Relaxed surfaces of Ti10Si3B17 (Cmcm)

Miller indices refer to the conventional cell with roughly a = 3.2 Å, b = 113.3 Å, c = 3.0 Å. A slab's termination, or an adsorbate's site, needn't be the most stable one. Unless it was free, the lattice is the bulk crystal's, which may come from another functional.

A (010) slab with B34Si2Ti18 beyond the crystal's formula (B68Si8Ti38), relaxed in PBEsol:
114
Lattice="3.0207 0 0 0 3.2075 0 0 0 118.4901" pbc="T T F"
Si 0.755 0 7.373
Ti 2.266 1.604 8.744
B 0.755 0 9.514
B 2.266 0 10.416
Ti 0.755 1.604 11.29
B 2.266 0 12.161
B 0.755 0 13.034
Ti 2.266 1.604 13.899
B 0.755 0 14.771
B 2.266 0 15.643
Ti 0.755 1.604 16.514
B 2.266 0 17.382
B 0.755 0 18.254
Ti 2.266 1.604 19.124
B 0.755 0 19.994
B 2.266 0 20.864
Ti 0.755 1.604 21.735
B 2.266 0 22.605
B 0.755 0 23.475
Ti 2.266 1.604 24.346
B 0.755 0 25.216
B 2.266 0 26.086
Ti 0.755 1.604 26.956
B 2.266 0 27.827
B 0.755 0 28.696
Ti 2.266 1.604 29.567
B 0.755 0 30.437
B 2.266 0 31.307
Ti 0.755 1.604 32.177
B 2.266 0 33.048
B 0.755 0 33.917
Ti 2.266 1.604 34.788
B 0.755 0 35.658
B 2.266 0 36.528
Ti 0.755 1.604 37.398
B 2.266 0 38.269
B 0.755 0 39.139
Ti 2.266 1.604 40.008
B 0.755 0 40.879
B 2.266 0 41.749
Ti 0.755 1.604 42.62
B 2.266 0 43.49
B 0.755 0 44.359
Ti 2.266 1.604 45.229
B 0.755 0 46.101
B 2.266 0 46.969
Ti 0.755 1.604 47.842
B 2.266 0 48.71
B 0.755 0 49.578
Ti 2.266 1.604 50.453
B 0.755 0 51.331
B 2.266 0 52.209
Ti 0.755 1.604 52.99
Si 2.266 0 54.402
Si 0.755 1.604 55.701
Ti 2.266 0 57.144
Si 0.755 1.604 58.598
Si 2.266 0 59.893
Ti 0.755 1.604 61.346
Si 2.266 0 62.789
Si 0.755 1.604 64.088
Ti 2.266 0 65.5
B 0.755 1.604 66.281
B 2.266 1.604 67.16
Ti 0.755 0 68.038
B 2.266 1.604 68.912
B 0.755 1.604 69.78
Ti 2.266 0 70.648
B 0.755 1.604 71.521
B 2.266 1.604 72.389
Ti 0.755 0 73.261
B 2.266 1.604 74.131
B 0.755 1.604 75
Ti 2.266 0 75.87
B 0.755 1.604 76.741
B 2.266 1.604 77.611
Ti 0.755 0 78.482
B 2.266 1.604 79.352
B 0.755 1.604 80.221
Ti 2.266 0 81.092
B 0.755 1.604 81.962
B 2.266 1.604 82.832
Ti 0.755 0 83.702
B 2.266 1.604 84.573
B 0.755 1.604 85.442
Ti 2.266 0 86.313
B 0.755 1.604 87.183
B 2.266 1.604 88.053
Ti 0.755 0 88.923
B 2.266 1.604 89.794
B 0.755 1.604 90.663
Ti 2.266 0 91.534
B 0.755 1.604 92.404
B 2.266 1.604 93.274
Ti 0.755 0 94.144
B 2.266 1.604 95.015
B 0.755 1.604 95.885
Ti 2.266 0 96.755
B 0.755 1.604 97.626
B 2.266 1.604 98.496
Ti 0.755 0 99.366
B 2.266 1.604 100.236
B 0.755 1.604 101.108
Ti 2.266 0 101.976
B 0.755 1.604 102.847
B 2.266 1.604 103.719
Ti 0.755 0 104.591
B 2.266 1.604 105.456
B 0.755 1.604 106.329
Ti 2.266 0 107.2
B 0.755 1.604 108.074
B 2.266 1.604 108.976
Ti 0.755 0 109.746
Si 2.266 1.604 111.118

A (010) slab with B17SiTi8 beyond the crystal's formula (B68Si10Ti38), relaxed in PBEsol:
116
Lattice="3.0207 0 0 0 3.2075 0 0 0 121.085" pbc="T T F"
Si 2.266 0 7.368
Si 0.755 1.604 8.619
Ti 2.266 0 10.038
B 0.755 1.604 10.799
B 2.266 1.604 11.692
Ti 0.755 0 12.57
B 2.266 1.604 13.44
B 0.755 1.604 14.311
Ti 2.266 0 15.178
B 0.755 1.604 16.05
B 2.266 1.604 16.92
Ti 0.755 0 17.792
B 2.266 1.604 18.662
B 0.755 1.604 19.532
Ti 2.266 0 20.402
B 0.755 1.604 21.273
B 2.266 1.604 22.143
Ti 0.755 0 23.014
B 2.266 1.604 23.884
B 0.755 1.604 24.755
Ti 2.266 0 25.625
B 0.755 1.604 26.496
B 2.266 1.604 27.366
Ti 0.755 0 28.236
B 2.266 1.604 29.107
B 0.755 1.604 29.977
Ti 2.266 0 30.847
B 0.755 1.604 31.718
B 2.266 1.604 32.588
Ti 0.755 0 33.459
B 2.266 1.604 34.329
B 0.755 1.604 35.199
Ti 2.266 0 36.07
B 0.755 1.604 36.941
B 2.266 1.604 37.81
Ti 0.755 0 38.681
B 2.266 1.604 39.552
B 0.755 1.604 40.422
Ti 2.266 0 41.292
B 0.755 1.604 42.163
B 2.266 1.604 43.033
Ti 0.755 0 43.904
B 2.266 1.604 44.775
B 0.755 1.604 45.645
Ti 2.266 0 46.514
B 0.755 1.604 47.387
B 2.266 1.604 48.256
Ti 0.755 0 49.129
B 2.266 1.604 49.997
B 0.755 1.604 50.865
Ti 2.266 0 51.74
B 0.755 1.604 52.618
B 2.266 1.604 53.497
Ti 0.755 0 54.279
Si 2.266 1.604 55.692
Si 0.755 0 56.991
Ti 2.266 1.604 58.438
Si 0.755 0 59.896
Si 2.266 1.604 61.189
Ti 0.755 0 62.647
Si 2.266 1.604 64.094
Si 0.755 0 65.393
Ti 2.266 1.604 66.806
B 0.755 0 67.588
B 2.266 0 68.467
Ti 0.755 1.604 69.344
B 2.266 0 70.22
B 0.755 0 71.088
Ti 2.266 1.604 71.956
B 0.755 0 72.829
B 2.266 0 73.698
Ti 0.755 1.604 74.571
B 2.266 0 75.44
B 0.755 0 76.31
Ti 2.266 1.604 77.181
B 0.755 0 78.052
B 2.266 0 78.922
Ti 0.755 1.604 79.793
B 2.266 0 80.663
B 0.755 0 81.533
Ti 2.266 1.604 82.404
B 0.755 0 83.274
B 2.266 0 84.144
Ti 0.755 1.604 85.015
B 2.266 0 85.886
B 0.755 0 86.756
Ti 2.266 1.604 87.626
B 0.755 0 88.497
B 2.266 0 89.367
Ti 0.755 1.604 90.238
B 2.266 0 91.108
B 0.755 0 91.978
Ti 2.266 1.604 92.849
B 0.755 0 93.719
B 2.266 0 94.589
Ti 0.755 1.604 95.46
B 2.266 0 96.33
B 0.755 0 97.201
Ti 2.266 1.604 98.07
B 0.755 0 98.942
B 2.266 0 99.812
Ti 0.755 1.604 100.683
B 2.266 0 101.553
B 0.755 0 102.423
Ti 2.266 1.604 103.293
B 0.755 0 104.165
B 2.266 0 105.035
Ti 0.755 1.604 105.907
B 2.266 0 106.774
B 0.755 0 107.645
Ti 2.266 1.604 108.515
B 0.755 0 109.393
B 2.266 0 110.286
Ti 0.755 1.604 111.047
Si 2.266 0 112.466
Si 0.755 1.604 113.717

A (010) slab with B17Si3Ti8 beyond the crystal's formula (B136Si24Ti78), relaxed in PBEsol:
238
Lattice="3.0207 0 0 0 6.415 0 0 0 126.8798" pbc="T T F"
Si 2.266 3.629 8.035
Si 2.266 5.987 8.037
Ti 0.755 1.601 8.777
Si 2.266 0.051 10.374
Si 2.266 3.155 10.373
Si 0.755 1.603 11.556
Si 0.755 4.811 11.575
Ti 2.266 0.008 12.965
Ti 2.266 3.199 12.965
B 0.755 4.811 13.737
B 0.755 1.603 13.76
B 2.266 1.603 14.631
B 2.266 4.811 14.623
Ti 0.755 0.002 15.501
Ti 0.755 3.205 15.501
B 2.266 1.603 16.382
B 2.266 4.811 16.373
B 0.755 1.603 17.246
B 0.755 4.811 17.243
Ti 2.266 3.208 18.113
Ti 2.266 6.413 18.113
B 0.755 1.603 18.986
B 0.755 4.811 18.984
B 2.266 1.603 19.853
B 2.266 4.811 19.852
Ti 0.755 3.208 20.725
Ti 0.755 6.414 20.725
B 2.266 1.603 21.594
B 2.266 4.811 21.594
B 0.755 1.603 22.463
B 0.755 4.811 22.463
Ti 2.266 3.207 23.333
Ti 2.266 6.414 23.333
B 0.755 1.603 24.204
B 0.755 4.811 24.203
B 2.266 1.603 25.072
B 2.266 4.811 25.072
Ti 0.755 0 25.943
Ti 0.755 3.207 25.943
B 2.266 1.603 26.813
B 2.266 4.811 26.813
B 0.755 1.603 27.682
B 0.755 4.811 27.682
Ti 2.266 0 28.552
Ti 2.266 3.207 28.552
B 0.755 1.603 29.422
B 0.755 4.811 29.422
B 2.266 1.603 30.291
B 2.266 4.811 30.291
Ti 0.755 0 31.161
Ti 0.755 3.207 31.161
B 2.266 1.603 32.032
B 2.266 4.811 32.032
B 0.755 1.603 32.901
B 0.755 4.811 32.901
Ti 2.266 0 33.771
Ti 2.266 3.207 33.771
B 0.755 1.603 34.641
B 0.755 4.811 34.641
B 2.266 1.603 35.51
B 2.266 4.811 35.51
Ti 0.755 0 36.38
Ti 0.755 3.207 36.38
B 2.266 1.603 37.25
B 2.266 4.811 37.25
B 0.755 1.603 38.119
B 0.755 4.811 38.119
Ti 2.266 0 38.989
Ti 2.266 3.207 38.989
B 0.755 1.603 39.859
B 0.755 4.811 39.859
B 2.266 1.603 40.729
B 2.266 4.811 40.729
Ti 0.755 0 41.599
Ti 0.755 3.207 41.599
B 2.266 1.604 42.469
B 2.266 4.811 42.469
B 0.755 1.604 43.338
B 0.755 4.811 43.338
Ti 2.266 0 44.207
Ti 2.266 3.207 44.207
B 0.755 1.604 45.078
B 0.755 4.811 45.078
B 2.266 1.604 45.947
B 2.266 4.811 45.947
Ti 0.755 0 46.818
Ti 0.755 3.207 46.818
B 2.266 1.604 47.688
B 2.266 4.811 47.688
B 0.755 1.604 48.557
B 0.755 4.811 48.557
Ti 2.266 0 49.426
Ti 2.266 3.207 49.426
B 0.755 1.604 50.298
B 0.755 4.811 50.298
B 2.266 1.604 51.166
B 2.266 4.811 51.166
Ti 0.755 0 52.039
Ti 0.755 3.207 52.039
B 2.266 1.604 52.907
B 2.266 4.811 52.907
B 0.755 1.604 53.774
B 0.755 4.811 53.774
Ti 2.266 0 54.648
Ti 2.266 3.207 54.648
B 0.755 1.604 55.526
B 0.755 4.811 55.526
B 2.266 1.604 56.405
B 2.266 4.811 56.405
Ti 0.755 0 57.185
Ti 0.755 3.207 57.185
Si 2.266 1.604 58.598
Si 2.266 4.811 58.598
Si 0.755 0 59.896
Si 0.755 3.207 59.896
Ti 2.266 1.604 61.339
Ti 2.266 4.811 61.339
Si 0.755 0 62.792
Si 0.755 3.207 62.792
Si 2.266 1.604 64.087
Si 2.266 4.811 64.087
Ti 0.755 0 65.541
Ti 0.755 3.208 65.541
Si 2.266 1.604 66.984
Si 2.266 4.811 66.984
Si 0.755 0 68.282
Si 0.755 3.208 68.282
Ti 2.266 1.604 69.695
Ti 2.266 4.811 69.695
B 0.755 0 70.475
B 0.755 3.208 70.475
B 2.266 0 71.354
B 2.266 3.208 71.354
Ti 0.755 1.604 72.231
Ti 0.755 4.811 72.231
B 2.266 0 73.106
B 2.266 3.208 73.106
B 0.755 0 73.973
B 0.755 3.208 73.973
Ti 2.266 1.604 74.841
Ti 2.266 4.811 74.841
B 0.755 0 75.714
B 0.755 3.208 75.714
B 2.266 0 76.581
B 2.266 3.208 76.581
Ti 0.755 1.604 77.454
Ti 0.755 4.811 77.454
B 2.266 0 78.323
B 2.266 3.208 78.323
B 0.755 0 79.192
B 0.755 3.208 79.192
Ti 2.266 1.604 80.062
Ti 2.266 4.811 80.062
B 0.755 0 80.932
B 0.755 3.208 80.932
B 2.266 0 81.802
B 2.266 3.208 81.802
Ti 0.755 1.604 82.673
Ti 0.755 4.811 82.673
B 2.266 0 83.542
B 2.266 3.208 83.542
B 0.755 0 84.411
B 0.755 3.208 84.411
Ti 2.266 1.604 85.281
Ti 2.266 4.811 85.281
B 0.755 0 86.151
B 0.755 3.208 86.151
B 2.266 0 87.02
B 2.266 3.208 87.02
Ti 0.755 1.604 87.89
Ti 0.755 4.812 87.89
B 2.266 0 88.761
B 2.266 3.208 88.761
B 0.755 0 89.63
B 0.755 3.208 89.63
Ti 2.266 1.604 90.5
Ti 2.266 4.812 90.5
B 0.755 0 91.37
B 0.755 3.208 91.37
B 2.266 0 92.239
B 2.266 3.208 92.239
Ti 0.755 1.604 93.109
Ti 0.755 4.812 93.109
B 2.266 0 93.979
B 2.266 3.208 93.979
B 0.755 0 94.848
B 0.755 3.208 94.848
Ti 2.266 1.604 95.718
Ti 2.266 4.812 95.718
B 0.755 0 96.589
B 0.755 3.208 96.589
B 2.266 0 97.458
B 2.266 3.208 97.458
Ti 0.755 1.604 98.328
Ti 0.755 4.812 98.328
B 2.266 0 99.198
B 2.266 3.208 99.198
B 0.755 0 100.067
B 0.755 3.208 100.067
Ti 2.266 1.604 100.936
Ti 2.266 4.812 100.936
B 0.755 0 101.807
B 0.755 3.208 101.807
B 2.266 0 102.676
B 2.266 3.208 102.676
Ti 0.755 1.604 103.547
Ti 0.755 4.812 103.547
B 2.266 0 104.417
B 2.266 3.208 104.417
B 0.755 0 105.286
B 0.755 3.208 105.285
Ti 2.266 1.603 106.154
Ti 2.266 4.813 106.154
B 0.755 0 107.027
B 0.755 3.208 107.027
B 2.266 0 107.896
B 2.266 3.208 107.894
Ti 0.755 1.603 108.767
Ti 0.755 4.813 108.767
B 2.266 0 109.637
B 2.266 3.208 109.633
B 0.755 0.001 110.507
B 0.755 3.208 110.498
Ti 2.266 1.606 111.379
Ti 2.266 4.81 111.379
B 0.755 3.208 112.249
B 0.755 0.001 112.257
B 2.266 0.001 113.142
B 2.266 3.208 113.12
Ti 0.755 1.613 113.915
Ti 0.755 4.803 113.914
Si 2.266 0.001 115.305
Si 2.266 3.208 115.324
Si 0.755 1.656 116.507
Si 0.755 4.76 116.506
Ti 2.266 3.21 118.103
Si 0.755 1.182 118.845
Si 0.755 5.239 118.842

A (010) slab with B17Si3Ti8 beyond the crystal's formula (B68Si12Ti38), relaxed in PBEsol:
118
Lattice="3.0207 0 0 0 3.2075 0 0 0 129.47" pbc="T T F"
Si 0.755 0 10.305
Si 2.266 1.604 11.564
Si 0.755 0 12.883
Ti 2.266 1.604 14.217
B 0.755 0 15.045
B 2.266 0 15.913
Ti 0.755 1.604 16.788
B 2.266 0 17.664
B 0.755 0 18.531
Ti 2.266 1.604 19.405
B 0.755 0 20.273
B 2.266 0 21.142
Ti 0.755 1.604 22.013
B 2.266 0 22.883
B 0.755 0 23.752
Ti 2.266 1.604 24.622
B 0.755 0 25.493
B 2.266 0 26.362
Ti 0.755 1.604 27.232
B 2.266 0 28.102
B 0.755 0 28.971
Ti 2.266 1.604 29.842
B 0.755 0 30.712
B 2.266 0 31.581
Ti 0.755 1.604 32.451
B 2.266 0 33.322
B 0.755 0 34.191
Ti 2.266 1.604 35.061
B 0.755 0 35.931
B 2.266 0 36.801
Ti 0.755 1.604 37.671
B 2.266 0 38.541
B 0.755 0 39.41
Ti 2.266 1.604 40.281
B 0.755 0 41.151
B 2.266 0 42.02
Ti 0.755 1.604 42.89
B 2.266 0 43.761
B 0.755 0 44.63
Ti 2.266 1.604 45.499
B 0.755 0 46.37
B 2.266 0 47.24
Ti 0.755 1.604 48.11
B 2.266 0 48.98
B 0.755 0 49.85
Ti 2.266 1.604 50.719
B 0.755 0 51.591
B 2.266 0 52.459
Ti 0.755 1.604 53.332
B 2.266 0 54.2
B 0.755 0 55.067
Ti 2.266 1.604 55.942
B 0.755 0 56.82
B 2.266 0 57.698
Ti 0.755 1.604 58.479
Si 2.266 0 59.892
Si 0.755 1.604 61.19
Ti 2.266 0 62.634
Si 0.755 1.604 64.087
Si 2.266 0 65.382
Ti 0.755 1.604 66.836
Si 2.266 0 68.28
Si 0.755 1.604 69.578
Ti 2.266 0 70.991
B 0.755 1.604 71.772
B 2.266 1.604 72.65
Ti 0.755 0 73.528
B 2.266 1.604 74.403
B 0.755 1.604 75.27
Ti 2.266 0 76.138
B 0.755 1.604 77.011
B 2.266 1.604 77.879
Ti 0.755 0 78.751
B 2.266 1.604 79.62
B 0.755 1.604 80.49
Ti 2.266 0 81.36
B 0.755 1.604 82.23
B 2.266 1.604 83.1
Ti 0.755 0 83.971
B 2.266 1.604 84.84
B 0.755 1.604 85.709
Ti 2.266 0 86.58
B 0.755 1.604 87.45
B 2.266 1.604 88.319
Ti 0.755 0 89.189
B 2.266 1.604 90.06
B 0.755 1.604 90.929
Ti 2.266 0 91.799
B 0.755 1.604 92.669
B 2.266 1.604 93.539
Ti 0.755 0 94.409
B 2.266 1.604 95.279
B 0.755 1.604 96.148
Ti 2.266 0 97.019
B 0.755 1.604 97.889
B 2.266 1.604 98.758
Ti 0.755 0 99.628
B 2.266 1.604 100.499
B 0.755 1.604 101.368
Ti 2.266 0 102.238
B 0.755 1.604 103.108
B 2.266 1.604 103.977
Ti 0.755 0 104.848
B 2.266 1.604 105.718
B 0.755 1.604 106.586
Ti 2.266 0 107.457
B 0.755 1.604 108.328
B 2.266 1.604 109.197
Ti 0.755 0 110.065
B 2.266 1.604 110.939
B 0.755 1.604 111.806
Ti 2.266 0 112.682
B 0.755 1.604 113.557
B 2.266 1.604 114.425
Ti 0.755 0 115.253
Si 2.266 1.604 116.587
Si 0.755 0 117.906
Si 2.266 1.604 119.165

A (010) slab with B34Si2Ti18 beyond the crystal's formula (B136Si20Ti78), relaxed in PBEsol:
234
Lattice="3.0207 0 0 0 6.415 0 0 0 126.8798" pbc="T T F"
Si 2.266 2.024 9.362
Si 2.266 4.375 9.362
Ti 0.755 6.407 9.776
Si 0.755 1.779 11.548
Si 0.755 4.622 11.549
Ti 2.266 6.407 12.824
Ti 2.266 3.2 13.027
B 0.755 1.58 13.744
B 0.755 4.82 13.744
B 2.266 1.572 14.616
B 2.266 4.828 14.616
Ti 0.755 3.2 15.505
Ti 0.755 6.408 15.494
B 2.266 1.585 16.372
B 2.266 4.815 16.372
B 0.755 1.59 17.238
B 0.755 4.81 17.238
Ti 2.266 3.2 18.104
Ti 2.266 6.408 18.113
B 0.755 1.596 18.981
B 0.755 4.804 18.981
B 2.266 1.597 19.848
B 2.266 4.803 19.848
Ti 0.755 3.2 20.719
Ti 0.755 6.408 20.721
B 2.266 1.597 21.59
B 2.266 4.803 21.59
B 0.755 1.597 22.459
B 0.755 4.804 22.459
Ti 2.266 3.2 23.329
Ti 2.266 6.408 23.329
B 0.755 1.597 24.2
B 0.755 4.804 24.2
B 2.266 1.597 25.069
B 2.266 4.804 25.069
Ti 0.755 3.2 25.94
Ti 0.755 6.408 25.94
B 2.266 1.597 26.809
B 2.266 4.804 26.809
B 0.755 1.597 27.679
B 0.755 4.804 27.679
Ti 2.266 3.201 28.549
Ti 2.266 6.408 28.549
B 0.755 1.597 29.419
B 0.755 4.804 29.419
B 2.266 1.597 30.288
B 2.266 4.804 30.288
Ti 0.755 3.201 31.158
Ti 0.755 6.408 31.158
B 2.266 1.597 32.029
B 2.266 4.805 32.029
B 0.755 1.597 32.898
B 0.755 4.805 32.898
Ti 2.266 3.201 33.768
Ti 2.266 6.408 33.768
B 0.755 1.597 34.638
B 0.755 4.805 34.639
B 2.266 1.597 35.508
B 2.266 4.805 35.508
Ti 0.755 3.201 36.378
Ti 0.755 6.409 36.378
B 2.266 1.598 37.248
B 2.266 4.805 37.248
B 0.755 1.598 38.117
B 0.755 4.805 38.117
Ti 2.266 3.202 38.988
Ti 2.266 6.409 38.988
B 0.755 1.598 39.858
B 0.755 4.805 39.858
B 2.266 1.598 40.727
B 2.266 4.806 40.727
Ti 0.755 3.202 41.597
Ti 0.755 6.409 41.597
B 2.266 1.598 42.468
B 2.266 4.806 42.467
B 0.755 1.599 43.337
B 0.755 4.806 43.337
Ti 2.266 3.202 44.206
Ti 2.266 6.41 44.206
B 0.755 1.599 45.077
B 0.755 4.806 45.077
B 2.266 1.599 45.947
B 2.266 4.806 45.947
Ti 0.755 3.203 46.817
Ti 0.755 6.41 46.817
B 2.266 1.599 47.687
B 2.266 4.807 47.687
B 0.755 1.599 48.556
B 0.755 4.807 48.556
Ti 2.266 3.203 49.425
Ti 2.266 6.411 49.425
B 0.755 1.6 50.298
B 0.755 4.807 50.298
B 2.266 1.6 51.166
B 2.266 4.807 51.166
Ti 0.755 3.204 52.038
Ti 0.755 6.411 52.038
B 2.266 1.6 52.906
B 2.266 4.808 52.906
B 0.755 1.601 53.774
B 0.755 4.808 53.774
Ti 2.266 3.205 54.648
Ti 2.266 6.412 54.648
B 0.755 1.601 55.526
B 0.755 4.808 55.526
B 2.266 1.601 56.405
B 2.266 4.809 56.405
Ti 0.755 3.205 57.185
Ti 0.755 6.413 57.185
Si 2.266 1.602 58.598
Si 2.266 4.809 58.598
Si 0.755 3.206 59.896
Si 0.755 6.413 59.896
Ti 2.266 1.603 61.339
Ti 2.266 4.81 61.339
Si 0.755 0 62.792
Si 0.755 3.207 62.793
Si 2.266 1.604 64.087
Si 2.266 4.812 64.087
Ti 0.755 0.001 65.541
Ti 0.755 3.208 65.541
Si 2.266 1.605 66.984
Si 2.266 4.813 66.983
Si 0.755 0.002 68.282
Si 0.755 3.21 68.282
Ti 2.266 1.606 69.694
Ti 2.266 4.814 69.694
B 0.755 0.003 70.475
B 0.755 3.21 70.475
B 2.266 0.003 71.354
B 2.266 3.21 71.354
Ti 0.755 1.607 72.232
Ti 0.755 4.814 72.232
B 2.266 0.003 73.106
B 2.266 3.211 73.106
B 0.755 0.003 73.974
B 0.755 3.211 73.974
Ti 2.266 1.607 74.842
Ti 2.266 4.815 74.842
B 0.755 0.004 75.714
B 0.755 3.211 75.714
B 2.266 0.004 76.582
B 2.266 3.211 76.582
Ti 0.755 1.608 77.455
Ti 0.755 4.815 77.455
B 2.266 0.004 78.323
B 2.266 3.212 78.324
B 0.755 0.004 79.193
B 0.755 3.212 79.193
Ti 2.266 1.608 80.063
Ti 2.266 4.816 80.063
B 0.755 0.005 80.933
B 0.755 3.212 80.933
B 2.266 0.005 81.803
B 2.266 3.212 81.803
Ti 0.755 1.609 82.674
Ti 0.755 4.816 82.674
B 2.266 0.005 83.543
B 2.266 3.213 83.543
B 0.755 0.005 84.412
B 0.755 3.213 84.412
Ti 2.266 1.609 85.283
Ti 2.266 4.817 85.283
B 0.755 0.006 86.153
B 0.755 3.213 86.153
B 2.266 0.006 87.022
B 2.266 3.213 87.022
Ti 0.755 1.61 87.892
Ti 0.755 4.817 87.892
B 2.266 0.006 88.762
B 2.266 3.213 88.762
B 0.755 0.006 89.632
B 0.755 3.214 89.632
Ti 2.266 1.61 90.502
Ti 2.266 4.817 90.502
B 0.755 0.006 91.372
B 0.755 3.214 91.372
B 2.266 0.006 92.241
B 2.266 3.214 92.241
Ti 0.755 1.61 93.112
Ti 0.755 4.818 93.112
B 2.266 0.007 93.982
B 2.266 3.214 93.982
B 0.755 0.007 94.851
B 0.755 3.214 94.851
Ti 2.266 1.61 95.721
Ti 2.266 4.818 95.721
B 0.755 0.007 96.591
B 0.755 3.214 96.591
B 2.266 0.007 97.461
B 2.266 3.214 97.461
Ti 0.755 1.611 98.331
Ti 0.755 4.818 98.331
B 2.266 0.007 99.201
B 2.266 3.214 99.201
B 0.755 0.007 100.07
B 0.755 3.215 100.07
Ti 2.266 1.611 100.94
Ti 2.266 4.818 100.94
B 0.755 0.007 101.811
B 0.755 3.215 101.811
B 2.266 0.007 102.68
B 2.266 3.214 102.68
Ti 0.755 1.611 103.551
Ti 0.755 4.818 103.551
B 2.266 0.008 104.421
B 2.266 3.214 104.421
B 0.755 0.008 105.29
B 0.755 3.214 105.29
Ti 2.266 1.611 106.161
Ti 2.266 4.818 106.159
B 0.755 0.008 107.032
B 0.755 3.214 107.032
B 2.266 0.007 107.899
B 2.266 3.215 107.899
Ti 0.755 1.611 108.776
Ti 0.755 4.819 108.767
B 2.266 0.001 109.642
B 2.266 3.221 109.642
B 0.755 3.226 110.508
B 0.755 6.411 110.508
Ti 2.266 1.611 111.375
Ti 2.266 4.819 111.386
B 0.755 3.239 112.264
B 0.755 6.398 112.264
B 2.266 3.231 113.136
B 2.266 6.406 113.136
Ti 0.755 1.611 113.853
Ti 0.755 4.819 114.055
Si 2.266 0.19 115.331
Si 2.266 3.033 115.331
Ti 2.266 4.819 117.104
Si 0.755 0.436 117.517
Si 0.755 2.787 117.518

A (010) slab with Si2 beyond the crystal's formula (B68Si14Ti40), relaxed in PBEsol:
122
Lattice="3.2075 0 0 0 6.0415 0 0 0 72.7325" pbc="T T F"
Si 0 2.266 7.352
Si 1.604 0.827 8.608
Si 1.604 3.704 8.608
Ti 0 2.265 10.14
Ti 0 5.286 10.075
Si 1.604 0.741 11.535
Si 1.604 3.79 11.536
Si 0 2.265 12.832
Si 0 5.286 12.839
Ti 1.604 0.752 14.251
Ti 1.604 3.779 14.251
B 0 2.266 15.034
B 0 5.286 15.037
B 0 0.755 15.912
B 0 3.776 15.912
Ti 1.604 2.266 16.79
Ti 1.604 5.286 16.791
B 0 0.755 17.665
B 0 3.776 17.665
B 0 2.266 18.532
B 0 5.286 18.533
Ti 1.604 0.755 19.401
Ti 1.604 3.776 19.401
B 0 2.266 20.273
B 0 5.286 20.274
B 0 0.755 21.141
B 0 3.776 21.141
Ti 1.604 2.266 22.014
Ti 1.604 5.286 22.014
B 0 0.755 22.883
B 0 3.776 22.883
B 0 2.266 23.752
B 0 5.286 23.752
Ti 1.604 0.755 24.622
Ti 1.604 3.776 24.622
B 0 2.266 25.493
B 0 5.286 25.493
B 0 0.755 26.362
B 0 3.776 26.362
Ti 1.604 2.266 27.233
Ti 1.604 5.286 27.233
B 0 0.755 28.103
B 0 3.776 28.103
B 0 2.266 28.972
B 0 5.286 28.972
Ti 1.604 0.755 29.842
Ti 1.604 3.776 29.842
B 0 2.266 30.712
B 0 5.286 30.712
B 0 0.755 31.582
B 0 3.776 31.582
Ti 1.604 2.266 32.452
Ti 1.604 5.286 32.452
B 0 0.755 33.322
B 0 3.776 33.322
B 0 2.266 34.191
B 0 5.286 34.191
Ti 1.604 0.755 35.062
Ti 1.604 3.776 35.061
B 0 2.266 35.932
B 0 5.286 35.932
B 0 0.755 36.801
B 0 3.776 36.801
Ti 1.604 2.266 37.671
Ti 1.604 5.286 37.671
B 0 0.755 38.541
B 0 3.776 38.541
B 0 2.266 39.411
B 0 5.286 39.411
Ti 1.604 0.755 40.281
Ti 1.604 3.776 40.281
B 0 2.266 41.151
B 0 5.286 41.151
B 0 0.755 42.02
B 0 3.776 42.02
Ti 1.604 2.266 42.89
Ti 1.604 5.286 42.89
B 0 0.755 43.761
B 0 3.776 43.761
B 0 2.266 44.63
B 0 5.286 44.63
Ti 1.604 0.755 45.499
Ti 1.604 3.776 45.499
B 0 2.266 46.37
B 0 5.286 46.37
B 0 0.755 47.24
B 0 3.776 47.24
Ti 1.604 2.266 48.11
Ti 1.604 5.286 48.11
B 0 0.755 48.98
B 0 3.776 48.98
B 0 2.266 49.849
B 0 5.286 49.849
Ti 1.604 0.755 50.718
Ti 1.604 3.776 50.718
B 0 2.266 51.591
B 0 5.286 51.591
B 0 0.755 52.459
B 0 3.776 52.459
Ti 1.604 2.266 53.331
Ti 1.604 5.286 53.331
B 0 0.755 54.2
B 0 3.776 54.2
B 0 2.266 55.067
B 0 5.286 55.067
Ti 1.604 0.755 55.943
Ti 1.604 3.776 55.941
B 0 2.266 56.82
B 0 5.286 56.82
B 0 0.755 57.698
B 0 3.776 57.696
Ti 1.604 2.269 58.482
Ti 1.604 5.283 58.482
Si 0 0.755 59.9
Si 0 3.776 59.894
Si 1.604 2.28 61.197
Si 1.604 5.272 61.197
Ti 0 0.755 62.593
Ti 0 3.776 62.657
Si 1.604 2.194 64.124
Si 1.604 5.358 64.124
Si 0 0.755 65.381
